Relaxed point defects in FeSi2 (P4/mmm)

Each is one defect in a periodic cell, named by the atoms that it adds and removes. Nearby atoms may have rearranged, and its site needn't be the most stable one. Unless it was free, the lattice is the bulk crystal's, which may come from another functional.

As in place of one Fe atom (AsFe17Si36, net moment 7.1 μB), relaxed in r2SCAN:
54
Lattice="0 8.0512 -5.1016 8.0512 0 -5.1016 0 -8.0512 -5.1016" pbc="T T T"
Si 6.716 -4.002 -11.581
Si 4.049 -1.335 -11.581
Si 6.719 -1.332 -11.555
Si 4.049 1.335 -11.581
Si 6.719 1.332 -11.555
Si 6.716 4.002 -11.581
Fe 5.385 -2.666 -10.203
Fe 2.615 0 -10.203
Fe 5.355 0 -10.203
Fe 5.385 2.666 -10.203
Si 6.719 -1.332 -8.852
Si 6.719 1.332 -8.852
Si 6.566 -6.566 -8.75
Si 4.026 -4.026 -8.819
Si 6.716 -4.002 -8.825
Si 1.485 -1.485 -8.75
Si 4.049 -1.335 -8.825
Si 4.049 1.335 -8.825
Si 1.485 1.485 -8.75
Si 4.026 4.026 -8.819
Si 6.716 4.002 -8.825
Si 6.566 6.566 -8.75
Si 1.485 -6.566 -6.555
Si 6.566 -1.485 -6.555
Si 6.566 1.485 -6.555
Si 1.485 6.566 -6.555
Si 1.335 -4.002 -6.479
Si 4.026 -4.026 -6.486
Si 1.332 -1.332 -6.453
Si 4.002 -1.335 -6.479
Si 1.332 1.332 -6.453
Si 4.002 1.335 -6.479
Si 1.335 4.002 -6.479
Si 4.026 4.026 -6.486
Fe 0 -5.436 -5.102
Fe 2.726 -5.325 -5.102
Fe 0 -2.696 -5.102
Fe 2.666 -2.666 -5.102
Fe 5.325 -2.726 -5.102
Fe 0 0 -5.102
Fe 2.696 0 -5.102
Fe 5.436 0 -5.102
Fe 0 2.696 -5.102
Fe 2.666 2.666 -5.102
Fe 5.325 2.726 -5.102
Fe 2.726 5.325 -5.102
Fe 0 5.436 -5.102
Si 1.335 -4.002 -3.724
Si 1.332 -1.332 -3.75
Si 4.002 -1.335 -3.724
Si 1.332 1.332 -3.75
Si 4.002 1.335 -3.724
Si 1.335 4.002 -3.724
As 0 0 0

As in place of one Si atom (AsFe18Si35, net moment 3.7 μB), relaxed in r2SCAN:
54
Lattice="0 8.0512 -5.1016 8.0512 0 -5.1016 0 -8.0512 -5.1016" pbc="T T T"
Si 6.711 -4.028 -11.579
Si 4.024 -1.34 -11.579
Si 6.709 -1.342 -11.598
Si 4.016 1.342 -11.566
Si 6.713 1.342 -11.602
Si 6.709 4.026 -11.598
Fe 8.017 -5.333 -10.186
Fe 5.367 -2.684 -10.204
Fe 8.05 -2.635 -10.213
Fe 2.718 -0.035 -10.186
Fe 5.416 -0.001 -10.213
Fe 2.718 2.718 -10.186
Fe 5.416 2.685 -10.213
Fe 8.05 5.319 -10.213
Fe 8.017 8.017 -10.186
Si 6.649 -6.709 -8.842
Si 4.021 -4.03 -8.818
Si 6.705 -4.021 -8.832
Si 1.342 -1.403 -8.842
Si 4.03 -1.346 -8.832
Si 6.714 -1.338 -8.818
As 1.342 1.342 -8.793
Si 4.086 1.342 -8.842
Si 6.726 1.342 -8.812
Si 4.03 4.03 -8.832
Si 6.714 4.021 -8.818
Si 6.705 6.705 -8.832
Si 1.342 -6.709 -6.47
Si 1.342 -4.035 -6.465
Si 4.024 -4.028 -6.478
Si 1.342 -1.338 -6.501
Si 4.026 -1.342 -6.496
Si 6.711 -1.34 -6.478
Si 4.022 1.342 -6.501
Si 6.719 1.342 -6.465
Si 1.342 4.022 -6.501
Si 4.026 4.026 -6.496
Si 1.342 6.719 -6.465
Si 1.342 1.342 -6.424
Fe 5.367 -2.684 -5.102
Fe 2.685 -2.635 -5.112
Fe 0.012 0.012 -5.104
Fe 2.672 0.012 -5.104
Fe 5.319 -0.001 -5.112
Fe 0.012 2.672 -5.104
Fe 2.672 2.672 -5.104
Fe 5.319 2.685 -5.112
Fe 2.685 5.319 -5.112
Si 1.342 -3.965 -3.74
Si 1.342 -1.326 -3.71
Si 4.021 -1.338 -3.716
Si 1.342 1.342 -3.704
Si 4.009 1.342 -3.71
Si 1.342 4.009 -3.71

Sb in place of one Fe atom (Fe17SbSi36, net moment 7.6 μB), relaxed in r2SCAN:
54
Lattice="0 8.0512 -5.1016 8.0512 0 -5.1016 0 -8.0512 -5.1016" pbc="T T T"
Si 6.717 -3.99 -11.579
Si 4.062 -1.334 -11.579
Si 4.062 1.334 -11.579
Si 6.717 3.99 -11.579
Si 6.723 -1.328 -11.55
Si 6.723 1.328 -11.55
Fe 5.395 -2.656 -10.203
Fe 2.623 0 -10.203
Fe 5.362 0 -10.203
Fe 5.395 2.656 -10.203
Si 6.723 -1.328 -8.857
Si 6.723 1.328 -8.857
Si 4.026 -4.026 -8.816
Si 6.717 -3.99 -8.827
Si 4.062 -1.334 -8.827
Si 4.062 1.334 -8.827
Si 4.026 4.026 -8.816
Si 6.717 3.99 -8.827
Si 6.507 -6.507 -8.721
Si 1.545 -1.545 -8.721
Si 1.545 1.545 -8.721
Si 6.507 6.507 -8.721
Si 1.545 -6.507 -6.584
Si 6.507 -1.545 -6.584
Si 6.507 1.545 -6.584
Si 1.545 6.507 -6.584
Si 1.334 -3.99 -6.478
Si 4.026 -4.026 -6.489
Si 3.99 -1.334 -6.478
Si 3.99 1.334 -6.478
Si 1.334 3.99 -6.478
Si 4.026 4.026 -6.489
Si 1.328 -1.328 -6.448
Si 1.328 1.328 -6.448
Fe 0 -5.429 -5.102
Fe 2.741 -5.31 -5.102
Fe 0 -2.689 -5.102
Fe 2.656 -2.656 -5.102
Fe 5.31 -2.741 -5.102
Fe 0 0 -5.102
Fe 2.689 0 -5.102
Fe 5.429 0 -5.102
Fe 0 2.689 -5.102
Fe 2.656 2.656 -5.102
Fe 5.31 2.741 -5.102
Fe 2.741 5.31 -5.102
Fe 0 5.429 -5.102
Si 1.328 -1.328 -3.755
Si 1.328 1.328 -3.755
Si 1.334 -3.99 -3.726
Si 3.99 -1.334 -3.726
Si 3.99 1.334 -3.726
Si 1.334 3.99 -3.726
Sb 0 0 0

Sb in place of one Si atom (Fe18SbSi35, net moment 2.7 μB), relaxed in r2SCAN:
54
Lattice="0 8.0512 -5.1016 8.0512 0 -5.1016 0 -8.0512 -5.1016" pbc="T T T"
Si 6.697 -4.013 -11.591
Si 4.038 -1.354 -11.591
Si 6.715 -1.336 -11.601
Si 4.026 1.342 -11.574
Si 6.714 1.342 -11.599
Si 6.715 4.02 -11.601
Fe 7.986 -5.302 -10.236
Fe 5.367 -2.684 -10.211
Fe 2.749 -0.065 -10.236
Fe 5.424 0.002 -10.214
Fe 5.424 2.682 -10.214
Si 6.623 -6.709 -8.855
Si 1.342 -1.428 -8.855
Si 4.112 1.342 -8.855
Si 4.031 -4.021 -8.819
Si 6.703 -4.019 -8.838
Si 4.032 -1.349 -8.838
Si 6.704 -1.347 -8.819
Si 6.723 1.342 -8.806
Si 4.032 4.032 -8.838
Si 6.704 4.031 -8.819
Si 6.703 6.703 -8.838
Sb 1.342 1.342 -8.715
Si 1.342 -6.709 -6.463
Si 1.342 -4.025 -6.472
Si 4.038 -4.013 -6.49
Si 6.697 -1.354 -6.49
Si 1.342 -1.338 -6.498
Si 4.02 -1.336 -6.5
Si 4.021 1.342 -6.498
Si 6.709 1.342 -6.472
Si 1.342 4.021 -6.498
Si 4.02 4.02 -6.5
Si 1.342 6.709 -6.472
Si 1.342 1.342 -6.289
Fe 2.749 -5.302 -5.135
Fe 5.367 -2.684 -5.109
Fe 0.002 -2.627 -5.112
Fe 2.682 -2.627 -5.112
Fe 7.986 -0.065 -5.135
Fe 0.005 0.005 -5.075
Fe 2.679 0.005 -5.075
Fe 5.311 0.002 -5.112
Fe 0.005 2.679 -5.075
Fe 2.679 2.679 -5.075
Fe 5.311 2.682 -5.112
Fe 0.002 5.311 -5.112
Fe 2.682 5.311 -5.112
Si 1.342 -3.939 -3.753
Si 1.342 -1.329 -3.705
Si 4.031 -1.347 -3.718
Si 1.342 1.342 -3.679
Si 4.012 1.342 -3.705
Si 1.342 4.012 -3.705

P in place of one Fe atom (Fe17PSi36, net moment 7.2 μB), relaxed in r2SCAN:
54
Lattice="0 8.0512 -5.1016 8.0512 0 -5.1016 0 -8.0512 -5.1016" pbc="T T T"
Si 6.715 -4.011 -11.581
Si 4.04 -1.336 -11.581
Si 6.718 -1.333 -11.556
Si 4.04 1.336 -11.581
Si 6.718 1.333 -11.556
Si 6.715 4.011 -11.581
Fe 5.381 -2.67 -10.203
Fe 2.587 0 -10.203
Fe 5.346 0 -10.203
Fe 5.381 2.67 -10.203
Si 6.718 -1.333 -8.851
Si 6.718 1.333 -8.851
Si 6.605 -6.605 -8.764
Si 4.026 -4.026 -8.82
Si 6.715 -4.011 -8.825
Si 1.447 -1.447 -8.764
Si 4.04 -1.336 -8.825
Si 4.04 1.336 -8.825
Si 1.447 1.447 -8.764
Si 4.026 4.026 -8.82
Si 6.715 4.011 -8.825
Si 6.605 6.605 -8.764
Si 1.447 -6.605 -6.54
Si 1.336 -4.011 -6.479
Si 4.026 -4.026 -6.485
Si 6.605 -1.447 -6.54
Si 1.333 -1.333 -6.454
Si 4.011 -1.336 -6.479
Si 1.333 1.333 -6.454
Si 4.011 1.336 -6.479
Si 6.605 1.447 -6.54
Si 1.336 4.011 -6.479
Si 4.026 4.026 -6.485
Si 1.447 6.605 -6.54
Fe 0 -5.465 -5.102
Fe 2.715 -5.336 -5.102
Fe 0 -2.705 -5.102
Fe 2.67 -2.67 -5.102
Fe 5.336 -2.715 -5.102
Fe 0 0 -5.102
Fe 2.705 0 -5.102
Fe 5.465 0 -5.102
Fe 0 2.705 -5.102
Fe 2.67 2.67 -5.102
Fe 5.336 2.715 -5.102
Fe 2.715 5.336 -5.102
Fe 0 5.465 -5.102
Si 1.336 -4.011 -3.724
Si 1.333 -1.333 -3.749
Si 4.011 -1.336 -3.724
Si 1.333 1.333 -3.749
Si 4.011 1.336 -3.724
Si 1.336 4.011 -3.724
P 0 0 0

P in place of one Si atom (Fe18PSi35, net moment 3.9 μB), relaxed in r2SCAN:
54
Lattice="0 8.0512 -5.1016 8.0512 0 -5.1016 0 -8.0512 -5.1016" pbc="T T T"
Fe 8.039 -0.012 -15.257
Si 6.717 -4.034 -11.573
Si 4.018 -1.334 -11.573
Si 6.707 -1.345 -11.593
Si 4.011 1.342 -11.562
Si 6.712 1.342 -11.6
Si 6.707 4.028 -11.593
Fe 8.039 -5.355 -10.155
Fe 5.367 -2.684 -10.2
Fe 8.05 -2.643 -10.211
Fe 2.696 -0.012 -10.155
Fe 5.408 -0.001 -10.211
Fe 2.696 2.696 -10.155
Fe 5.408 2.685 -10.211
Fe 8.05 5.327 -10.211
Fe 5.367 5.367 -10.2
P 1.342 1.342 -8.879
Si 6.667 -6.709 -8.831
Si 4.016 -4.035 -8.818
Si 6.707 -4.023 -8.827
Si 1.342 -1.384 -8.831
Si 4.028 -1.344 -8.827
Si 6.719 -1.332 -8.818
Si 4.068 1.342 -8.831
Si 6.727 1.342 -8.815
Si 4.028 4.028 -8.827
Si 6.719 4.016 -8.818
Si 6.707 6.707 -8.827
Si 1.342 -6.709 -6.472
Si 1.342 -4.04 -6.461
Si 4.018 -4.034 -6.472
Si 1.342 -1.34 -6.499
Si 4.028 -1.345 -6.492
Si 6.717 -1.334 -6.472
Si 1.342 1.342 -6.529
Si 4.023 1.342 -6.499
Si 6.724 1.342 -6.461
Si 1.342 4.023 -6.499
Si 4.028 4.028 -6.492
Si 1.342 6.724 -6.461
Fe 2.685 -2.643 -5.109
Fe 0.016 0.016 -5.12
Fe 2.668 0.016 -5.12
Fe 5.327 -0.001 -5.109
Fe 0.016 2.668 -5.12
Fe 2.668 2.668 -5.12
Fe 5.327 2.685 -5.109
Fe 2.685 5.327 -5.109
Si 1.342 -3.983 -3.729
Si 1.342 -1.324 -3.713
Si 4.016 -1.332 -3.716
Si 1.342 1.342 -3.718
Si 4.008 1.342 -3.713
Si 1.342 4.008 -3.713

Ga in place of one Fe atom (Fe17GaSi36, net moment 5.8 μB), relaxed in r2SCAN:
54
Lattice="0 8.0512 -5.1016 8.0512 0 -5.1016 0 -8.0512 -5.1016" pbc="T T T"
Si 6.713 -4.008 -11.579
Si 4.043 -1.338 -11.579
Si 6.714 -1.337 -11.574
Si 4.043 1.338 -11.579
Si 6.714 1.337 -11.574
Si 6.713 4.008 -11.579
Fe 5.394 -2.657 -10.203
Fe 2.639 0 -10.203
Fe 5.39 0 -10.203
Fe 5.394 2.657 -10.203
Si 6.598 -6.598 -8.777
Si 4.026 -4.026 -8.819
Si 6.713 -4.008 -8.828
Si 1.453 -1.453 -8.777
Si 4.043 -1.338 -8.828
Si 6.714 -1.337 -8.833
Si 4.043 1.338 -8.828
Si 6.714 1.337 -8.833
Si 1.453 1.453 -8.777
Si 4.026 4.026 -8.819
Si 6.713 4.008 -8.828
Si 6.598 6.598 -8.777
Si 1.453 -6.598 -6.528
Si 1.338 -4.008 -6.477
Si 4.026 -4.026 -6.486
Si 6.598 -1.453 -6.528
Si 1.337 -1.337 -6.472
Si 4.008 -1.338 -6.477
Si 1.337 1.337 -6.472
Si 4.008 1.338 -6.477
Si 6.598 1.453 -6.528
Si 1.338 4.008 -6.477
Si 4.026 4.026 -6.486
Si 1.453 6.598 -6.528
Fe 0 -5.412 -5.102
Fe 2.729 -5.322 -5.102
Fe 0 -2.661 -5.102
Fe 2.657 -2.657 -5.102
Fe 5.322 -2.729 -5.102
Fe 0 0 -5.102
Fe 2.661 0 -5.102
Fe 5.412 0 -5.102
Fe 0 2.661 -5.102
Fe 2.657 2.657 -5.102
Fe 5.322 2.729 -5.102
Fe 2.729 5.322 -5.102
Fe 0 5.412 -5.102
Si 1.338 -4.008 -3.726
Si 1.337 -1.337 -3.731
Si 4.008 -1.338 -3.726
Si 1.337 1.337 -3.731
Si 4.008 1.338 -3.726
Si 1.338 4.008 -3.726
Ga 0 0 0

Ga in place of one Si atom (Fe18GaSi35, net moment 1.9 μB), relaxed in r2SCAN:
54
Lattice="0 8.0512 -5.1016 8.0512 0 -5.1016 0 -8.0512 -5.1016" pbc="T T T"
Si 6.705 -4.021 -11.588
Si 4.03 -1.346 -11.588
Si 6.714 -1.337 -11.586
Si 4.031 1.342 -11.589
Si 6.714 1.342 -11.585
Si 6.714 4.021 -11.586
Fe 8.031 -5.347 -10.248
Fe 5.367 -2.684 -10.206
Fe 2.704 -0.02 -10.248
Fe 5.373 0 -10.203
Fe 8.047 -0.004 -10.183
Fe 5.373 2.684 -10.203
Fe 8.047 2.688 -10.183
Si 6.714 -6.709 -8.835
Si 4.033 -4.019 -8.821
Si 6.716 -4.032 -8.827
Si 1.342 -1.337 -8.835
Si 4.019 -1.335 -8.827
Si 6.702 -1.349 -8.821
Si 4.021 1.342 -8.835
Si 6.701 1.342 -8.819
Si 4.019 4.019 -8.827
Si 6.702 4.033 -8.821
Si 6.716 6.716 -8.827
Ga 1.342 1.342 -8.719
Si 1.342 -6.709 -6.474
Si 1.342 -4.02 -6.487
Si 4.03 -4.021 -6.486
Si 1.342 -1.337 -6.483
Si 4.021 -1.337 -6.485
Si 6.705 -1.346 -6.486
Si 4.021 1.342 -6.483
Si 6.704 1.342 -6.487
Si 1.342 4.021 -6.483
Si 4.021 4.021 -6.485
Si 1.342 6.704 -6.487
Si 1.342 1.342 -6.41
Fe 2.704 -5.347 -5.146
Fe 0 -2.678 -5.102
Fe 2.684 -2.678 -5.102
Fe 5.367 -2.684 -5.104
Fe 2.688 -0.004 -5.081
Fe 5.362 0 -5.102
Fe 8.031 -0.02 -5.146
Fe 2.688 2.688 -5.081
Fe 5.362 2.684 -5.102
Fe 0 5.362 -5.102
Fe 2.684 5.362 -5.102
Si 1.342 -4.031 -3.734
Si 1.342 -1.35 -3.717
Si 4.033 -1.349 -3.719
Si 1.342 1.342 -3.706
Si 4.034 1.342 -3.717
Si 1.342 4.034 -3.717

Zn in place of one Fe atom (Fe17Si36Zn, net moment 4.9 μB), relaxed in r2SCAN:
54
Lattice="0 8.0512 -5.1016 8.0512 0 -5.1016 0 -8.0512 -5.1016" pbc="T T T"
Si 6.711 -4.012 -11.579
Si 4.04 -1.34 -11.579
Si 6.713 -1.339 -11.582
Si 4.04 1.34 -11.579
Si 6.713 1.339 -11.582
Si 6.711 4.012 -11.579
Fe 5.393 -2.658 -10.203
Fe 2.669 0 -10.203
Fe 5.394 0 -10.203
Fe 5.393 2.658 -10.203
Si 6.625 -6.625 -8.796
Si 4.026 -4.026 -8.819
Si 6.711 -4.012 -8.827
Si 1.426 -1.426 -8.796
Si 4.04 -1.34 -8.827
Si 6.713 -1.339 -8.825
Si 4.04 1.34 -8.827
Si 6.713 1.339 -8.825
Si 1.426 1.426 -8.796
Si 4.026 4.026 -8.819
Si 6.711 4.012 -8.827
Si 6.625 6.625 -8.796
Si 1.426 -6.625 -6.509
Si 1.34 -4.012 -6.478
Si 4.026 -4.026 -6.486
Si 6.625 -1.426 -6.509
Si 1.339 -1.339 -6.48
Si 4.012 -1.34 -6.478
Si 1.339 1.339 -6.48
Si 4.012 1.34 -6.478
Si 6.625 1.426 -6.509
Si 1.34 4.012 -6.478
Si 4.026 4.026 -6.486
Si 1.426 6.625 -6.509
Fe 0 -5.382 -5.102
Fe 2.729 -5.323 -5.102
Fe 0 -2.657 -5.102
Fe 2.658 -2.658 -5.102
Fe 5.323 -2.729 -5.102
Fe 0 0 -5.102
Fe 2.657 0 -5.102
Fe 5.382 0 -5.102
Fe 0 2.657 -5.102
Fe 2.658 2.658 -5.102
Fe 5.323 2.729 -5.102
Fe 2.729 5.323 -5.102
Fe 0 5.382 -5.102
Si 1.34 -4.012 -3.726
Si 1.339 -1.339 -3.723
Si 4.012 -1.34 -3.726
Si 1.339 1.339 -3.723
Si 4.012 1.34 -3.726
Si 1.34 4.012 -3.726
Zn 0 0 0

Zn in place of one Si atom (Fe18Si35Zn, net moment 0.6 μB), relaxed in r2SCAN:
54
Lattice="0 8.0512 -5.1016 8.0512 0 -5.1016 0 -8.0512 -5.1016" pbc="T T T"
Si 6.702 -4.018 -11.59
Si 4.033 -1.349 -11.59
Si 6.719 -1.332 -11.585
Si 4.037 1.342 -11.59
Si 6.723 1.342 -11.584
Si 6.719 4.016 -11.585
Fe 8.02 -5.336 -10.273
Fe 2.715 -0.032 -10.273
Fe 5.367 -2.684 -10.206
Fe 5.377 0 -10.2
Fe 8.048 -0.004 -10.17
Fe 5.377 2.684 -10.2
Fe 8.048 2.687 -10.17
Si 6.754 -6.709 -8.839
Si 4.035 -4.017 -8.819
Si 6.722 -4.038 -8.827
Si 6.7 -1.351 -8.819
Si 1.342 -1.297 -8.839
Si 4.013 -1.329 -8.827
Si 3.981 1.342 -8.839
Si 6.691 1.342 -8.814
Si 4.013 4.013 -8.827
Si 6.7 4.035 -8.819
Si 6.722 6.722 -8.827
Zn 1.342 1.342 -8.704
Si 1.342 -6.709 -6.46
Si 1.342 -4.014 -6.489
Si 4.033 -4.018 -6.488
Si 1.342 -1.328 -6.482
Si 4.016 -1.332 -6.483
Si 6.702 -1.349 -6.488
Si 4.012 1.342 -6.482
Si 6.698 1.342 -6.489
Si 1.342 4.012 -6.482
Si 4.016 4.016 -6.483
Si 1.342 6.698 -6.489
Si 1.342 1.342 -6.431
Fe 2.715 -5.336 -5.172
Fe 8.02 -0.032 -5.172
Fe 0 -2.674 -5.098
Fe 2.684 -2.674 -5.098
Fe 5.367 -2.684 -5.105
Fe 2.687 -0.004 -5.069
Fe 5.358 0 -5.098
Fe 2.687 2.687 -5.069
Fe 5.358 2.684 -5.098
Fe 0 5.358 -5.098
Fe 2.684 5.358 -5.098
Si 1.342 -4.071 -3.737
Si 1.342 -1.36 -3.713
Si 4.035 -1.351 -3.717
Si 1.342 1.342 -3.696
Si 4.044 1.342 -3.713
Si 1.342 4.044 -3.713

Ir in place of one Fe atom (Fe17IrSi36, net moment 4.1 μB), relaxed in r2SCAN:
54
Lattice="0 8.0512 -5.1016 8.0512 0 -5.1016 0 -8.0512 -5.1016" pbc="T T T"
Si 6.71 -4.014 -11.582
Si 4.037 -1.341 -11.582
Si 6.713 -1.338 -11.584
Si 4.037 1.341 -11.582
Si 6.713 1.338 -11.584
Si 6.71 4.014 -11.582
Fe 5.392 -2.659 -10.203
Fe 2.696 0 -10.203
Fe 5.389 0 -10.203
Fe 5.392 2.659 -10.203
Si 6.626 -6.626 -8.801
Si 4.026 -4.026 -8.818
Si 6.71 -4.014 -8.825
Si 1.425 -1.425 -8.801
Si 4.037 -1.341 -8.825
Si 6.713 -1.338 -8.822
Si 4.037 1.341 -8.825
Si 6.713 1.338 -8.822
Si 1.425 1.425 -8.801
Si 4.026 4.026 -8.818
Si 6.71 4.014 -8.825
Si 6.626 6.626 -8.801
Si 1.425 -6.626 -6.504
Si 1.341 -4.014 -6.48
Si 4.026 -4.026 -6.487
Si 6.626 -1.425 -6.504
Si 1.338 -1.338 -6.483
Si 4.014 -1.341 -6.48
Si 1.338 1.338 -6.483
Si 4.014 1.341 -6.48
Si 6.626 1.425 -6.504
Si 1.341 4.014 -6.48
Si 4.026 4.026 -6.487
Si 1.425 6.626 -6.504
Fe 0 -5.355 -5.102
Fe 2.729 -5.323 -5.102
Fe 0 -2.663 -5.102
Fe 2.659 -2.659 -5.102
Fe 5.323 -2.729 -5.102
Fe 0 0 -5.102
Fe 2.663 0 -5.102
Fe 5.355 0 -5.102
Fe 0 2.663 -5.102
Fe 2.659 2.659 -5.102
Fe 5.323 2.729 -5.102
Fe 2.729 5.323 -5.102
Fe 0 5.355 -5.102
Si 1.341 -4.014 -3.723
Si 1.338 -1.338 -3.72
Si 4.014 -1.341 -3.723
Si 1.338 1.338 -3.72
Si 4.014 1.341 -3.723
Si 1.341 4.014 -3.723
Ir 0 0 0

Ir in place of one Si atom (Fe18IrSi35, net moment 0.3 μB), relaxed in r2SCAN:
54
Lattice="0 8.0512 -5.1016 8.0512 0 -5.1016 0 -8.0512 -5.1016" pbc="T T T"
Si 6.694 -4.01 -11.596
Si 4.041 -1.358 -11.596
Si 6.724 -1.327 -11.574
Si 4.059 1.342 -11.599
Si 6.691 1.342 -11.566
Si 6.724 4.011 -11.574
Fe 8.02 -5.336 -10.349
Fe 2.715 -0.031 -10.349
Fe 5.375 -5.366 -10.169
Fe 2.685 -2.676 -10.169
Fe 5.367 -2.684 -10.201
Fe 8.05 -2.691 -10.169
Fe 5.36 -0.001 -10.169
Fe 8.042 -0.009 -10.184
Fe 5.36 2.685 -10.169
Fe 8.042 2.693 -10.184
Fe 5.367 5.367 -10.201
Fe 8.05 5.375 -10.169
Si 6.844 -6.709 -8.803
Si 4.033 -4.018 -8.816
Si 6.71 -4.026 -8.824
Si 4.025 -1.341 -8.824
Si 6.702 -1.349 -8.816
Si 1.342 -1.208 -8.803
Si 3.891 1.342 -8.803
Si 6.684 1.342 -8.82
Si 4.025 4.025 -8.824
Si 6.702 4.033 -8.816
Si 6.71 6.71 -8.824
Ir 1.342 1.342 -8.696
Si 1.342 -6.709 -6.512
Si 1.342 -3.993 -6.497
Si 4.041 -4.01 -6.494
Si 1.342 -1.36 -6.465
Si 6.694 -1.358 -6.494
Si 4.011 -1.327 -6.473
Si 1.342 1.342 -6.454
Si 4.044 1.342 -6.465
Si 6.676 1.342 -6.497
Si 1.342 4.044 -6.465
Si 4.011 4.011 -6.473
Si 1.342 6.676 -6.497
Fe 2.715 -5.336 -5.247
Fe 8.02 -0.031 -5.247
Fe 2.685 -2.691 -5.067
Fe 2.693 -0.009 -5.082
Fe 5.375 -0.001 -5.067
Fe 2.693 2.693 -5.082
Si 1.342 -4.16 -3.702
Si 1.342 -1.368 -3.719
Si 4.033 -1.349 -3.715
Si 1.342 1.342 -3.724
Si 4.051 1.342 -3.719
Si 1.342 4.051 -3.719

Mg in place of one Fe atom (Fe17MgSi36, net moment 5 μB), relaxed in r2SCAN:
54
Lattice="0 8.0512 -5.1016 8.0512 0 -5.1016 0 -8.0512 -5.1016" pbc="T T T"
Si 6.711 -4.011 -11.579
Si 4.041 -1.34 -11.579
Si 6.709 -1.342 -11.575
Si 4.041 1.34 -11.579
Si 6.709 1.342 -11.575
Si 6.711 4.011 -11.579
Fe 5.392 -2.66 -10.203
Fe 2.656 0 -10.203
Fe 5.389 0 -10.203
Fe 5.392 2.66 -10.203
Si 6.601 -6.601 -8.774
Si 4.026 -4.026 -8.817
Si 6.711 -4.011 -8.828
Si 1.45 -1.45 -8.774
Si 4.041 -1.34 -8.828
Si 6.709 -1.342 -8.832
Si 4.041 1.34 -8.828
Si 6.709 1.342 -8.832
Si 1.45 1.45 -8.774
Si 4.026 4.026 -8.817
Si 6.711 4.011 -8.828
Si 6.601 6.601 -8.774
Si 1.45 -6.601 -6.531
Si 1.34 -4.011 -6.477
Si 4.026 -4.026 -6.487
Si 6.601 -1.45 -6.531
Si 1.342 -1.342 -6.473
Si 4.011 -1.34 -6.477
Si 1.342 1.342 -6.473
Si 4.011 1.34 -6.477
Si 6.601 1.45 -6.531
Si 1.34 4.011 -6.477
Si 4.026 4.026 -6.487
Si 1.45 6.601 -6.531
Fe 0 -5.395 -5.102
Fe 2.733 -5.318 -5.102
Fe 0 -2.663 -5.102
Fe 2.66 -2.66 -5.102
Fe 5.318 -2.733 -5.102
Fe 0 0 -5.102
Fe 2.663 0 -5.102
Fe 5.395 0 -5.102
Fe 0 2.663 -5.102
Fe 2.66 2.66 -5.102
Fe 5.318 2.733 -5.102
Fe 2.733 5.318 -5.102
Fe 0 5.395 -5.102
Si 1.34 -4.011 -3.726
Si 1.342 -1.342 -3.73
Si 4.011 -1.34 -3.726
Si 1.342 1.342 -3.73
Si 4.011 1.34 -3.726
Si 1.34 4.011 -3.726
Mg 0 0 0

Mg in place of one Si atom (Fe18MgSi35, net moment 0.6 μB), relaxed in r2SCAN:
54
Lattice="0 8.0512 -5.1016 8.0512 0 -5.1016 0 -8.0512 -5.1016" pbc="T T T"
Si 6.696 -4.012 -11.596
Si 4.039 -1.355 -11.596
Si 6.725 -1.326 -11.589
Si 4.041 1.342 -11.592
Si 6.745 1.342 -11.586
Si 6.725 4.01 -11.589
Fe 8.007 -5.323 -10.283
Fe 2.728 -0.045 -10.283
Fe 5.367 -2.684 -10.212
Fe 8.05 -2.668 -10.207
Fe 5.383 -0.002 -10.207
Fe 5.383 2.685 -10.207
Fe 8.05 5.352 -10.207
Fe 8.042 -0.009 -10.14
Fe 8.042 2.693 -10.14
Si 6.72 -6.709 -8.854
Si 1.342 -1.331 -8.854
Si 4.015 1.342 -8.854
Si 4.041 -4.01 -8.819
Si 6.724 -4.04 -8.832
Si 6.694 -1.357 -8.819
Si 4.011 -1.327 -8.832
Si 6.686 1.342 -8.808
Si 4.011 4.011 -8.832
Si 6.694 4.041 -8.819
Si 6.724 6.724 -8.832
Mg 1.342 1.342 -8.721
Si 1.342 -4.01 -6.49
Si 4.039 -4.012 -6.494
Si 6.696 -1.355 -6.494
Si 1.342 -1.306 -6.484
Si 4.01 -1.326 -6.487
Si 3.99 1.342 -6.484
Si 6.694 1.342 -6.49
Si 1.342 3.99 -6.484
Si 4.01 4.01 -6.487
Si 1.342 6.694 -6.49
Si 1.342 -6.709 -6.448
Si 1.342 1.342 -6.349
Fe 2.728 -5.323 -5.181
Fe 8.007 -0.045 -5.181
Fe 2.685 -2.668 -5.105
Fe 5.367 -2.684 -5.111
Fe 5.352 -0.002 -5.105
Fe 5.352 2.685 -5.105
Fe 2.685 5.352 -5.105
Fe 2.693 -0.009 -5.038
Fe 2.693 2.693 -5.038
Si 1.342 -4.036 -3.752
Si 1.342 -1.365 -3.706
Si 4.041 -1.357 -3.717
Si 1.342 1.342 -3.679
Si 4.049 1.342 -3.706
Si 1.342 4.049 -3.706
